Relaxed structures from a DFT study of a free-standing 0.45 nm diameter [10-10] nanowire of NbSi2 (P6222); 9 atoms per repeat

They can include metastable forms, forms that only their symmetry keeps from distorting, and reference structures, such as a clean host or a free molecule. Many lattices were held, and may come from another functional.

A wire (3 Nb and 6 Si atoms), relaxed in PBEsol:
9
Lattice="8.3246 0 0 0 13.9 0 0 -6.95 12.0378" pbc="T F F"
Si 3.832 2.378 4.582
Nb 2.14 4.156 5.138
Si 4.752 4.629 5.071
Si 0.339 2.406 5.625
Si 7.913 4.691 5.707
Nb 6.094 2.614 5.803
Nb 3.797 3.232 6.973
Si 1.36 3.728 7.54
Si 7.369 3.441 7.732

A wire (3 Nb and 6 Si atoms), relaxed in PBEsol:
9
Lattice="8.3246 0 0 0 13.9 0 0 -6.95 12.0378" pbc="T F F"
Si 4.14 2.225 4.642
Si 4.185 4.736 4.654
Nb 6.337 3.449 5.1
Nb 1.988 3.509 5.1
Si 0.026 2.239 6.265
Si 8.298 4.71 6.275
Nb 4.162 3.47 6.839
Si 6.711 3.42 7.647
Si 1.613 3.518 7.647

A wire (3 Nb and 6 Si atoms), relaxed in r2SCAN:
9
Lattice="8.3246 0 0 0 13.9 0 0 -6.95 12.0378" pbc="T F F"
Si 4.158 2.237 4.628
Si 4.167 4.725 4.638
Nb 1.984 3.484 5.095
Nb 6.341 3.474 5.094
Si 0.006 2.227 6.275
Si 8.318 4.721 6.286
Nb 4.162 3.472 6.853
Si 6.743 3.454 7.65
Si 1.582 3.482 7.65
